Relaxed structures from a DFT study of an adlayer of Me-amd on Al/Rh-terminated RhAl(110)

They can include metastable forms and reference structures, such as a clean host or a free molecule. Learned potentials proposed many of the starting structures, and made any amorphous part.

A slab (Al56C16H36N8Rh56), relaxed in rev-vdW-DF2 with the first 56 atoms held:
172
Lattice="14.6469 0 0 -4.8823 12.0831 0 0 0 27.5" pbc="T T F"
Al 3.662 0 6
Al 10.985 0 6
Rh 1.221 0.863 6
Rh 8.544 0.863 6
Al 6.103 1.726 6
Al 13.426 1.726 6
Rh 3.662 2.589 6
Rh 10.985 2.589 6
Al 1.221 3.452 6
Al 8.544 3.452 6
Rh -1.221 4.315 6
Rh 6.103 4.315 6
Al 3.662 5.178 6
Al 10.985 5.178 6
Rh 1.221 6.042 6
Rh 8.544 6.042 6
Al -1.221 6.905 6
Al 6.103 6.905 6
Rh 3.662 7.768 6
Rh 10.985 7.768 6
Al 1.221 8.631 6
Al 8.544 8.631 6
Rh -1.221 9.494 6
Rh 6.103 9.494 6
Al -3.662 10.357 6
Al 3.662 10.357 6
Rh 1.221 11.22 6
Rh 8.544 11.22 6
Al 0 0 8.114
Al 7.323 0 8.114
Rh 4.882 0.863 8.114
Rh 12.206 0.863 8.114
Al 2.441 1.726 8.114
Al 9.765 1.726 8.114
Rh 0 2.589 8.114
Rh 7.323 2.589 8.114
Al 4.882 3.452 8.114
Al 12.206 3.452 8.114
Rh 2.441 4.315 8.114
Rh 9.765 4.315 8.114
Al 0 5.178 8.114
Al 7.323 5.178 8.114
Rh -2.441 6.042 8.114
Rh 4.882 6.042 8.114
Al 2.441 6.905 8.114
Al 9.765 6.905 8.114
Rh 0 7.768 8.114
Rh 7.323 7.768 8.114
Al -2.441 8.631 8.114
Al 4.882 8.631 8.114
Rh 2.441 9.494 8.114
Rh 9.765 9.494 8.114
Al 0 10.357 8.114
Al 7.323 10.357 8.114
Rh -2.441 11.22 8.114
Rh 4.882 11.22 8.114
Rh 1.234 0.868 10.194
Rh 8.549 0.869 10.24
Al 6.097 1.717 10.239
Rh 3.662 2.568 10.221
Rh 11.003 2.568 10.23
Al 1.238 3.439 10.25
Al 8.557 3.453 10.214
Rh -1.225 4.304 10.193
Rh 6.1 4.326 10.161
Al 3.667 5.167 10.245
Al 11 5.178 10.214
Rh 1.244 6.007 10.172
Rh 8.542 6.047 10.166
Al -1.224 6.905 10.207
Al 6.114 6.912 10.225
Rh 3.673 7.756 10.162
Rh 10.979 7.767 10.164
Al 1.203 8.626 10.207
Al 8.54 8.632 10.224
Rh -1.213 9.504 10.196
Rh 6.088 9.517 10.181
Al -3.669 10.35 10.217
Al 3.657 10.368 10.217
Rh 1.212 11.232 10.222
Rh 8.519 11.244 10.177
Al 10.977 0.011 10.289
Al 13.416 1.73 10.255
Al -1.209 12.081 10.278
Rh 0.011 2.592 12.209
Rh 7.299 2.647 12.198
Rh 9.787 4.36 12.188
Rh -2.434 6.053 12.213
Rh 4.906 6.055 12.235
Rh -0.017 7.752 12.203
Rh 7.341 7.764 12.239
Rh 2.432 9.434 12.172
Rh 9.746 9.478 12.227
Rh -2.48 11.203 12.217
Al 4.879 3.475 12.305
Al -0.008 5.203 12.327
Al 2.428 6.904 12.315
Rh 4.872 11.122 12.29
Al 9.758 12.041 12.31
Rh 12.246 0.828 12.381
Rh 4.905 0.872 12.381
Rh 2.43 4.341 12.357
Al 7.337 5.216 12.373
Al 9.773 6.919 12.415
Al -2.467 8.612 12.363
Al 4.921 8.587 12.367
Al 7.325 10.318 12.368
Al 2.457 12.072 12.415
Al 9.793 1.751 12.458
Al 2.453 1.726 12.607
Al 12.223 3.453 12.617
Al -0.011 10.353 12.603
N 3.633 11.671 14.202
H 2.797 9.728 14.265
N 9.258 1.775 14.371
H 9.646 3.831 14.425
N 5.039 0.701 14.527
N 12.309 0.98 14.524
N 2.015 1.912 14.508
N 12.552 3.286 14.542
N 2.434 4.189 14.502
N -0.127 10.487 14.548
H -2.093 5.371 14.615
H -0.245 8.405 14.593
H -2.972 11.91 14.595
H 6.316 2.347 14.727
H 3.627 5.884 14.768
H 6.439 11.243 14.802
C 8.825 0.676 14.964
C 3.273 10.458 14.955
H 4.621 2.698 15.099
C 9.351 3.023 15.127
C 5.41 1.933 15.209
C 12.54 2.103 15.188
C 2.116 3.085 15.162
C 2.762 5.397 15.248
H 1.924 6.124 15.221
C -0.002 11.655 15.206
C 1.714 0.696 15.253
C 12.709 4.518 15.304
C -0.275 9.251 15.307
H 8.152 11.201 15.26
C 7.24 11.83 15.279
H 4.165 9.966 15.382
H 0.651 0.633 15.555
H 8.385 3.311 15.575
H -0.925 4.634 15.735
H -1.24 9.188 15.843
H 2.541 10.655 15.754
H 10.122 2.982 15.914
H 0.545 9.093 16.032
H 2.345 0.576 16.148
H 11.963 4.618 16.114
H 5.628 1.809 16.282
H 3.032 5.207 16.299
H 6.95 11.995 16.329
C 8.649 0.619 16.461
H 7.585 0.546 16.732
C 12.796 2.078 16.684
C 1.867 3.12 16.656
C -0.082 11.619 16.72
H 9.062 1.506 16.949
H 4.268 11.813 16.869
H 13.367 1.187 16.974
H 1.188 2.314 16.955
H 13.36 2.962 16.998
H 1.421 4.073 16.965
H -0.895 10.946 17.024
H 4.603 0.518 17.16
H 2.805 2.989 17.223
H 0.841 11.217 17.171
H 11.855 2.068 17.26

A slab (Al56C16H36N8Rh56), relaxed in rev-vdW-DF2 with the first 56 atoms held:
172
Lattice="14.6469 0 0 -4.8823 12.0831 0 0 0 27.5" pbc="T T F"
Al 3.662 0 6
Al 10.985 0 6
Rh 1.221 0.863 6
Rh 8.544 0.863 6
Al 6.103 1.726 6
Al 13.426 1.726 6
Rh 3.662 2.589 6
Rh 10.985 2.589 6
Al 1.221 3.452 6
Al 8.544 3.452 6
Rh -1.221 4.315 6
Rh 6.103 4.315 6
Al 3.662 5.178 6
Al 10.985 5.178 6
Rh 1.221 6.042 6
Rh 8.544 6.042 6
Al -1.221 6.905 6
Al 6.103 6.905 6
Rh 3.662 7.768 6
Rh 10.985 7.768 6
Al 1.221 8.631 6
Al 8.544 8.631 6
Rh -1.221 9.494 6
Rh 6.103 9.494 6
Al -3.662 10.357 6
Al 3.662 10.357 6
Rh 1.221 11.22 6
Rh 8.544 11.22 6
Al 0 0 8.114
Al 7.323 0 8.114
Rh 4.882 0.863 8.114
Rh 12.206 0.863 8.114
Al 2.441 1.726 8.114
Al 9.765 1.726 8.114
Rh 0 2.589 8.114
Rh 7.323 2.589 8.114
Al 4.882 3.452 8.114
Al 12.206 3.452 8.114
Rh 2.441 4.315 8.114
Rh 9.765 4.315 8.114
Al 0 5.178 8.114
Al 7.323 5.178 8.114
Rh -2.441 6.042 8.114
Rh 4.882 6.042 8.114
Al 2.441 6.905 8.114
Al 9.765 6.905 8.114
Rh 0 7.768 8.114
Rh 7.323 7.768 8.114
Al -2.441 8.631 8.114
Al 4.882 8.631 8.114
Rh 2.441 9.494 8.114
Rh 9.765 9.494 8.114
Al 0 10.357 8.114
Al 7.323 10.357 8.114
Rh -2.441 11.22 8.114
Rh 4.882 11.22 8.114
Rh 1.227 0.846 10.185
Rh 8.566 0.829 10.186
Al 6.111 1.74 10.206
Al 13.425 1.728 10.223
Rh 3.646 2.622 10.195
Rh 10.988 2.589 10.165
Al 1.22 3.452 10.249
Al 8.544 3.454 10.204
Rh -1.222 4.309 10.16
Rh 6.085 4.313 10.187
Al 3.656 5.174 10.246
Al 10.975 5.183 10.213
Rh 1.243 6.007 10.171
Rh 8.556 6.054 10.192
Al -1.229 6.919 10.214
Al 6.098 6.916 10.214
Rh 3.662 7.789 10.203
Rh 10.967 7.799 10.23
Al 1.215 8.633 10.222
Al 8.556 8.631 10.249
Rh -1.236 9.511 10.237
Rh 6.08 9.515 10.205
Rh 1.216 11.22 10.183
Rh 8.559 11.201 10.182
Al -1.222 12.077 10.223
Al 10.987 0 10.252
Al -3.652 10.355 10.3
Al 3.663 10.353 10.274
Rh 4.892 0.925 12.165
Rh 12.214 0.894 12.232
Rh -0.038 2.61 12.238
Rh 7.338 2.601 12.203
Rh 9.751 4.316 12.212
Rh 12.173 6.03 12.188
Rh 4.868 6.065 12.203
Rh 0.009 7.755 12.196
Rh 7.288 7.795 12.199
Rh 2.38 9.519 12.25
Al 2.402 1.788 12.316
Al 9.756 1.772 12.347
Al -0.041 5.197 12.314
Al 7.313 5.175 12.283
Al 2.402 6.934 12.341
Al 7.302 10.394 12.325
Rh -2.431 11.341 12.32
Al -0.008 0.047 12.365
Al 7.305 0.024 12.366
Al 12.18 3.47 12.407
Rh 2.421 4.36 12.379
Rh 9.709 9.547 12.375
Rh 4.857 11.269 12.385
Al -2.472 8.628 12.506
Al -0.01 10.36 12.476
Al 4.868 3.483 12.612
Al 9.739 6.916 12.596
Al 4.865 8.669 12.582
H 4.433 0.706 14.245
N -1.229 10.821 14.224
N -2.031 8.66 14.441
N 2.562 4.279 14.524
H -2.54 6.635 14.528
H 4.682 6.654 14.477
N 9.246 7.106 14.491
N 4.783 8.741 14.517
N 9.617 9.396 14.51
N 5.022 11.041 14.521
H 6.795 3.091 14.598
N 4.76 3.541 14.556
H 9.213 5.021 14.598
H 11.041 0.701 14.755
H 0.854 5.46 14.807
H -4.011 11.19 14.812
C -1.491 9.725 14.998
C -0.767 12.008 14.965
C 9.274 8.287 15.145
H 9.338 0.876 15.225
H 0.618 3.743 15.202
C 3.614 3.831 15.2
C -2.145 7.418 15.203
C 4.68 7.474 15.229
C 4.897 9.901 15.188
C 10.202 0.184 15.252
C 5.952 3.178 15.312
C 1.339 4.58 15.261
C 9.041 5.887 15.265
C 9.838 10.604 15.293
H 8.934 11.246 15.319
H 3.3 0.366 15.568
H -1.169 7.066 15.576
H 0.102 11.795 15.612
H 8.011 5.792 15.659
H 5.868 2.197 15.815
H 3.739 7.376 15.803
H 5.537 7.287 15.901
H -2.848 7.519 16.049
H 6.226 3.941 16.064
H 9.754 5.798 16.105
H 10.489 0.018 16.301
H 1.519 4.825 16.319
H 10.156 10.398 16.329
C -1.061 9.72 16.442
H 0.041 9.718 16.501
C 8.883 8.326 16.608
C 3.524 3.608 16.697
C 4.88 9.883 16.703
H 8.162 7.53 16.832
H 8.424 9.287 16.869
H 2.603 3.067 16.954
H -1.433 8.841 16.974
H -1.414 10.619 16.965
H 4.373 3.025 17.066
H 4.443 8.952 17.078
H 5.898 9.963 17.118
H 4.29 10.718 17.101
H 3.51 4.564 17.246
H 9.75 8.175 17.273

A slab (Al56C16H36N8Rh56), relaxed in rev-vdW-DF2 with the first 56 atoms held:
172
Lattice="14.6469 0 0 -4.8823 12.0831 0 0 0 27.5" pbc="T T F"
Al 3.662 0 6
Al 10.985 0 6
Rh 1.221 0.863 6
Rh 8.544 0.863 6
Al 6.103 1.726 6
Al 13.426 1.726 6
Rh 3.662 2.589 6
Rh 10.985 2.589 6
Al 1.221 3.452 6
Al 8.544 3.452 6
Rh -1.221 4.315 6
Rh 6.103 4.315 6
Al 3.662 5.178 6
Al 10.985 5.178 6
Rh 1.221 6.042 6
Rh 8.544 6.042 6
Al -1.221 6.905 6
Al 6.103 6.905 6
Rh 3.662 7.768 6
Rh 10.985 7.768 6
Al 1.221 8.631 6
Al 8.544 8.631 6
Rh -1.221 9.494 6
Rh 6.103 9.494 6
Al -3.662 10.357 6
Al 3.662 10.357 6
Rh 1.221 11.22 6
Rh 8.544 11.22 6
Al 0 0 8.114
Al 7.323 0 8.114
Rh 4.882 0.863 8.114
Rh 12.206 0.863 8.114
Al 2.441 1.726 8.114
Al 9.765 1.726 8.114
Rh 0 2.589 8.114
Rh 7.323 2.589 8.114
Al 4.882 3.452 8.114
Al 12.206 3.452 8.114
Rh 2.441 4.315 8.114
Rh 9.765 4.315 8.114
Al 0 5.178 8.114
Al 7.323 5.178 8.114
Rh -2.441 6.042 8.114
Rh 4.882 6.042 8.114
Al 2.441 6.905 8.114
Al 9.765 6.905 8.114
Rh 0 7.768 8.114
Rh 7.323 7.768 8.114
Al -2.441 8.631 8.114
Al 4.882 8.631 8.114
Rh 2.441 9.494 8.114
Rh 9.765 9.494 8.114
Al 0 10.357 8.114
Al 7.323 10.357 8.114
Rh -2.441 11.22 8.114
Rh 4.882 11.22 8.114
Al 11.007 0.003 10.206
Rh 1.225 0.868 10.152
Rh 8.545 0.882 10.179
Al 6.09 1.716 10.197
Al 13.435 1.728 10.205
Rh 3.662 2.586 10.158
Rh 10.983 2.604 10.228
Al 1.223 3.455 10.196
Al 8.555 3.454 10.226
Rh -1.231 4.314 10.183
Rh 6.103 4.311 10.154
Al 3.653 5.181 10.214
Al 10.959 5.161 10.243
Rh 1.214 6.072 10.196
Rh 8.536 6.061 10.206
Al -1.228 6.92 10.216
Al 6.094 6.919 10.244
Rh 3.651 7.77 10.229
Rh 10.985 7.769 10.19
Rh -1.215 9.489 10.222
Rh 6.109 9.481 10.235
Al 3.668 10.349 10.219
Al -3.652 10.354 10.226
Rh 1.226 11.19 10.196
Rh 8.551 11.192 10.199
Al -1.219 12.072 10.218
Al 1.215 8.632 10.297
Al 8.536 8.639 10.278
Rh 4.872 0.872 12.205
Rh 12.25 0.866 12.183
Rh 0.036 2.587 12.196
Rh 7.265 2.601 12.188
Rh 2.436 4.281 12.199
Rh 4.866 6.009 12.203
Rh 12.182 6.012 12.185
Rh -2.435 11.237 12.213
Rh 4.897 11.299 12.182
Al 0.049 0.01 12.343
Al 7.301 0.045 12.314
Rh 9.655 4.349 12.311
Al 0.027 5.138 12.309
Al 7.279 5.197 12.304
Rh -0.032 7.68 12.287
Rh 9.827 9.483 12.252
Rh 2.461 9.588 12.281
Al 2.443 1.719 12.408
Al 4.846 3.438 12.379
Al 9.759 6.907 12.384
Rh 7.305 7.771 12.388
Al 9.809 1.759 12.453
Al 12.242 3.451 12.52
Al 4.844 8.614 12.458
Al -2.416 8.677 12.52
Al 2.397 6.881 12.551
Al 0.021 10.369 12.572
Al 7.337 10.364 12.566
H 7.646 2.817 14.248
N 9.758 3.02 14.238
H -2.122 6.242 14.229
N 3.677 9.085 14.237
H 4.641 10.974 14.232
N -1.168 8.139 14.261
H 12.407 0.253 14.514
N 12.049 3.281 14.494
N 2.69 7.004 14.507
N 7.273 7.954 14.528
N -0.186 10.217 14.535
N 7.524 10.254 14.506
H -0.517 3.328 14.634
H 2.062 5.021 14.649
H 5.335 0.114 14.674
H 6.271 6.139 14.784
C 4.133 10.289 14.948
C 8.485 2.905 14.969
C 10.868 3.055 15.034
C -1.679 6.952 14.962
C 3.238 8.074 15.046
C -0.748 9.154 15.072
C 7.487 9.089 15.178
C 7.655 11.504 15.239
C 13.262 3.202 15.305
C 2.375 5.837 15.325
H 7.966 6.11 15.324
C 7.051 6.732 15.291
C 0.105 11.394 15.348
H 3.287 10.852 15.383
H -0.869 6.404 15.477
H 8.441 2.007 15.613
H 8.282 3.804 15.577
H -2.482 7.192 15.682
H 4.874 10.066 15.734
H 8.651 11.633 15.703
H 13.38 2.224 15.801
H 3.249 5.472 15.892
H -0.787 11.775 15.871
H 1.543 6.035 16.025
H 6.878 11.626 16.018
H -1.349 4 16.068
H 0.907 11.2 16.084
H 6.71 6.914 16.324
C 10.723 2.772 16.508
C 3.417 8.187 16.539
C -1.003 9.071 16.555
H 10.337 1.751 16.663
C 7.721 9.1 16.676
H 4.487 8.175 16.803
H -2.085 9.153 16.758
H 3.003 9.136 16.91
H 11.674 2.863 17.038
H 10 3.459 16.97
H -0.67 8.107 16.963
H 8.207 8.177 17.011
H 8.367 9.941 16.952
H 2.926 7.367 17.069
H -0.494 9.872 17.099
H 6.781 9.213 17.243

A slab (Al56C20H45N10Rh56), relaxed in rev-vdW-DF2 with the first 56 atoms held:
187
Lattice="14.6469 0 0 -4.8823 12.0831 0 0 0 27.5" pbc="T T F"
Al 3.662 0 6
Al 10.985 0 6
Rh 1.221 0.863 6
Rh 8.544 0.863 6
Al 6.103 1.726 6
Al 13.426 1.726 6
Rh 3.662 2.589 6
Rh 10.985 2.589 6
Al 1.221 3.452 6
Al 8.544 3.452 6
Rh -1.221 4.315 6
Rh 6.103 4.315 6
Al 3.662 5.178 6
Al 10.985 5.178 6
Rh 1.221 6.042 6
Rh 8.544 6.042 6
Al -1.221 6.905 6
Al 6.103 6.905 6
Rh 3.662 7.768 6
Rh 10.985 7.768 6
Al 1.221 8.631 6
Al 8.544 8.631 6
Rh -1.221 9.494 6
Rh 6.103 9.494 6
Al -3.662 10.357 6
Al 3.662 10.357 6
Rh 1.221 11.22 6
Rh 8.544 11.22 6
Al 0 0 8.114
Al 7.323 0 8.114
Rh 4.882 0.863 8.114
Rh 12.206 0.863 8.114
Al 2.441 1.726 8.114
Al 9.765 1.726 8.114
Rh 0 2.589 8.114
Rh 7.323 2.589 8.114
Al 4.882 3.452 8.114
Al 12.206 3.452 8.114
Rh 2.441 4.315 8.114
Rh 9.765 4.315 8.114
Al 0 5.178 8.114
Al 7.323 5.178 8.114
Rh -2.441 6.042 8.114
Rh 4.882 6.042 8.114
Al 2.441 6.905 8.114
Al 9.765 6.905 8.114
Rh 0 7.768 8.114
Rh 7.323 7.768 8.114
Al -2.441 8.631 8.114
Al 4.882 8.631 8.114
Rh 2.441 9.494 8.114
Rh 9.765 9.494 8.114
Al 0 10.357 8.114
Al 7.323 10.357 8.114
Rh -2.441 11.22 8.114
Rh 4.882 11.22 8.114
Rh 1.234 0.868 10.193
Rh 8.545 0.875 10.242
Al 6.094 1.716 10.239
Rh 3.66 2.57 10.224
Rh 11.004 2.57 10.23
Al 1.236 3.441 10.249
Al 8.559 3.457 10.214
Rh -1.222 4.302 10.186
Rh 6.096 4.325 10.159
Al 3.656 5.16 10.237
Al 10.997 5.181 10.214
Rh 1.245 6.008 10.171
Rh 8.53 6.072 10.185
Al -1.222 6.905 10.196
Al 6.112 6.906 10.229
Rh 3.67 7.754 10.155
Rh 10.964 7.764 10.188
Al 1.204 8.628 10.2
Rh -1.209 9.51 10.183
Rh 6.105 9.493 10.188
Al -3.667 10.352 10.214
Al 3.655 10.375 10.214
Rh 1.211 11.234 10.219
Rh 8.521 11.24 10.176
Al 3.675 0.001 10.273
Al 10.972 0.015 10.282
Al 13.414 1.731 10.251
Al 8.547 8.622 10.252
Rh 0.003 2.595 12.206
Rh 7.291 2.647 12.2
Rh 9.788 4.385 12.187
Rh 4.873 6.043 12.222
Rh -2.425 6.058 12.198
Rh -0.01 7.76 12.194
Rh 2.42 9.441 12.167
Rh 9.745 9.519 12.232
Rh -2.468 11.21 12.218
Al 4.865 3.47 12.309
Al -0.015 5.213 12.326
Al 7.344 5.193 12.312
Al 2.411 6.906 12.319
Rh 7.299 7.781 12.345
Al -2.425 8.63 12.287
Al 4.872 8.614 12.294
Al 7.308 10.344 12.328
Rh 4.869 11.135 12.288
Al 9.761 12.064 12.304
Rh 12.237 0.83 12.374
Rh 4.903 0.868 12.384
Rh 2.415 4.336 12.367
Al 2.454 12.074 12.418
Al 9.789 1.773 12.454
Al 2.451 1.733 12.601
Al 12.223 3.456 12.62
Al 9.797 6.925 12.641
Al -0.009 10.353 12.623
N 3.631 11.699 14.216
H 2.834 9.744 14.291
N 9.26 1.804 14.372
H 9.65 3.861 14.416
N 5.025 0.715 14.535
N 12.305 0.941 14.519
N 2.011 1.891 14.505
N 2.35 4.182 14.519
N 9.707 7.545 14.523
N 7.394 7.583 14.48
N 12.554 3.246 14.553
H -2 5.32 14.618
H 5.475 6.775 14.587
H -0.258 8.42 14.626
N -0.13 10.499 14.572
H -2.907 11.887 14.577
H 6.283 2.376 14.728
H -2.862 7.431 14.664
H 3.266 6.038 14.779
H 6.43 11.205 14.784
C 8.82 0.71 14.969
C 3.264 10.499 14.982
H 4.582 2.712 15.088
C 9.351 3.056 15.122
C 1.735 0.662 15.236
C 5.379 1.957 15.209
C 12.524 2.06 15.194
C 2.05 3.064 15.164
C 6.143 7.4 15.205
C 8.524 7.652 15.164
H 8.156 11.149 15.201
C -0.006 11.673 15.222
C 12.726 4.471 15.321
C 2.536 5.401 15.297
C 10.927 7.664 15.315
C -0.238 9.267 15.34
C 7.244 11.78 15.256
H 1.595 5.984 15.377
H 5.621 8.364 15.368
H 0.667 0.561 15.513
H 4.148 10.038 15.459
H 8.381 3.348 15.561
H 11.075 8.69 15.702
H 2.501 10.702 15.75
H -0.929 4.545 15.806
H 10.116 3.018 15.915
H -1.162 9.213 15.945
H 0.628 9.103 16.01
H 2.349 0.557 16.146
H 11.943 4.609 16.091
H 6.27 6.891 16.175
H 10.957 6.955 16.162
H 5.592 1.846 16.284
H 2.926 5.215 16.312
H 6.982 11.922 16.317
C 8.631 0.666 16.465
H 7.565 0.59 16.727
C 12.742 2.02 16.696
C 1.759 3.085 16.651
C 8.519 7.873 16.661
C -0.078 11.644 16.737
H 9.035 1.559 16.949
H 1.114 2.248 16.935
H 1.261 4.016 16.948
H 9.311 8.584 16.933
H 4.25 11.866 16.887
H 13.368 1.164 16.982
H 7.565 8.282 17.009
H -0.894 10.978 17.049
H 13.231 2.931 17.052
H 4.616 0.545 17.176
H 11.787 1.924 17.24
H 2.689 3.002 17.24
H 8.719 6.939 17.212
H 0.844 11.236 17.184

A slab (Al56C20H45N10Rh56), relaxed in rev-vdW-DF2 with the first 56 atoms held:
187
Lattice="14.6469 0 0 -4.8823 12.0831 0 0 0 27.5" pbc="T T F"
Al 3.662 0 6
Al 10.985 0 6
Rh 1.221 0.863 6
Rh 8.544 0.863 6
Al 6.103 1.726 6
Al 13.426 1.726 6
Rh 3.662 2.589 6
Rh 10.985 2.589 6
Al 1.221 3.452 6
Al 8.544 3.452 6
Rh -1.221 4.315 6
Rh 6.103 4.315 6
Al 3.662 5.178 6
Al 10.985 5.178 6
Rh 1.221 6.042 6
Rh 8.544 6.042 6
Al -1.221 6.905 6
Al 6.103 6.905 6
Rh 3.662 7.768 6
Rh 10.985 7.768 6
Al 1.221 8.631 6
Al 8.544 8.631 6
Rh -1.221 9.494 6
Rh 6.103 9.494 6
Al -3.662 10.357 6
Al 3.662 10.357 6
Rh 1.221 11.22 6
Rh 8.544 11.22 6
Al 0 0 8.114
Al 7.323 0 8.114
Rh 4.882 0.863 8.114
Rh 12.206 0.863 8.114
Al 2.441 1.726 8.114
Al 9.765 1.726 8.114
Rh 0 2.589 8.114
Rh 7.323 2.589 8.114
Al 4.882 3.452 8.114
Al 12.206 3.452 8.114
Rh 2.441 4.315 8.114
Rh 9.765 4.315 8.114
Al 0 5.178 8.114
Al 7.323 5.178 8.114
Rh -2.441 6.042 8.114
Rh 4.882 6.042 8.114
Al 2.441 6.905 8.114
Al 9.765 6.905 8.114
Rh 0 7.768 8.114
Rh 7.323 7.768 8.114
Al -2.441 8.631 8.114
Al 4.882 8.631 8.114
Rh 2.441 9.494 8.114
Rh 9.765 9.494 8.114
Al 0 10.357 8.114
Al 7.323 10.357 8.114
Rh -2.441 11.22 8.114
Rh 4.882 11.22 8.114
Rh 1.234 0.868 10.193
Rh 8.546 0.875 10.242
Al 6.095 1.716 10.239
Rh 3.66 2.569 10.224
Rh 11.005 2.569 10.23
Al 1.236 3.441 10.25
Al 8.56 3.457 10.214
Rh -1.222 4.302 10.186
Rh 6.096 4.325 10.159
Al 3.655 5.159 10.237
Al 10.997 5.181 10.213
Rh 1.245 6.008 10.171
Rh 8.531 6.071 10.186
Al -1.222 6.905 10.197
Al 6.113 6.906 10.229
Rh 3.67 7.753 10.155
Rh 10.964 7.763 10.188
Al 1.203 8.628 10.2
Rh -1.21 9.509 10.184
Rh 6.106 9.492 10.188
Al -3.666 10.351 10.213
Al 3.655 10.374 10.214
Rh 1.211 11.234 10.219
Rh 8.521 11.24 10.175
Al 3.675 0 10.274
Al 10.972 0.014 10.281
Al 13.415 1.73 10.251
Al 8.547 8.621 10.252
Rh 0.003 2.594 12.206
Rh 7.292 2.645 12.2
Rh 9.791 4.382 12.186
Rh 4.872 6.042 12.221
Rh -2.425 6.056 12.199
Rh -0.011 7.759 12.195
Rh 2.42 9.441 12.168
Rh 9.748 9.517 12.229
Rh -2.468 11.21 12.218
Al 4.865 3.468 12.309
Al -0.014 5.212 12.325
Al 7.346 5.189 12.309
Al 2.41 6.905 12.319
Rh 7.296 7.778 12.347
Al -2.429 8.628 12.293
Al 4.872 8.614 12.294
Al 7.31 10.34 12.329
Rh 4.869 11.134 12.287
Al 9.761 12.063 12.304
Rh 12.237 0.827 12.372
Rh 4.904 0.867 12.383
Rh 2.414 4.336 12.369
Al 2.455 12.073 12.419
Al 9.789 1.772 12.455
Al 2.452 1.732 12.602
Al 12.224 3.453 12.623
Al 9.794 6.924 12.646
Al -0.009 10.352 12.623
N 3.637 11.696 14.217
H 2.836 9.743 14.292
N 9.269 1.8 14.375
H 9.662 3.856 14.42
N 5.031 0.713 14.535
N 12.307 0.931 14.517
N 2.02 1.889 14.508
N 2.351 4.182 14.522
H 5.453 6.732 14.547
N 7.379 7.533 14.48
N 9.691 7.475 14.543
N 12.578 3.233 14.552
H -1.952 5.306 14.625
H -0.262 8.419 14.625
N -0.128 10.498 14.572
H -2.897 11.884 14.577
H 6.294 2.371 14.724
H -2.879 7.377 14.683
H 3.247 6.049 14.775
H 6.421 11.2 14.779
C 8.829 0.706 14.972
C 3.271 10.494 14.982
H 4.595 2.71 15.091
C 9.366 3.051 15.127
C 1.746 0.659 15.238
C 5.391 1.954 15.208
C 12.541 2.046 15.191
C 2.059 3.061 15.167
C 6.12 7.336 15.189
C 8.504 7.567 15.176
H 8.145 11.134 15.202
C -0.001 11.671 15.222
C 12.771 4.453 15.323
C 2.533 5.401 15.301
C 10.907 7.583 15.34
C -0.246 9.266 15.339
C 7.237 11.77 15.253
H 1.586 5.97 15.397
H 5.601 8.297 15.374
H 0.679 0.557 15.516
H 4.157 10.03 15.453
H 8.398 3.343 15.571
H -0.879 4.513 15.799
H 11.045 8.599 15.755
H 2.512 10.697 15.755
H 10.135 3.01 15.915
H -1.176 9.215 15.935
H 0.613 9.101 16.018
H 2.361 0.554 16.147
H 11.996 4.596 16.1
H 6.234 6.797 16.145
H 10.943 6.852 16.168
H 5.608 1.841 16.283
H 2.94 5.216 16.31
H 6.971 11.915 16.313
C 8.645 0.658 16.468
H 7.58 0.582 16.734
C 12.767 2.001 16.692
C 1.779 3.081 16.656
C 8.485 7.724 16.682
C -0.07 11.642 16.737
H 1.136 2.243 16.944
H 4.266 11.858 16.887
H 13.38 1.135 16.973
H 9.051 1.551 16.952
H 13.272 2.904 17.046
H 1.284 4.011 16.96
H 7.536 8.137 17.038
H 9.289 8.403 16.996
H -0.884 10.976 17.05
H 4.625 0.543 17.175
H 11.814 1.92 17.242
H 2.714 2.996 17.237
H 8.657 6.761 17.192
H 0.853 11.235 17.182
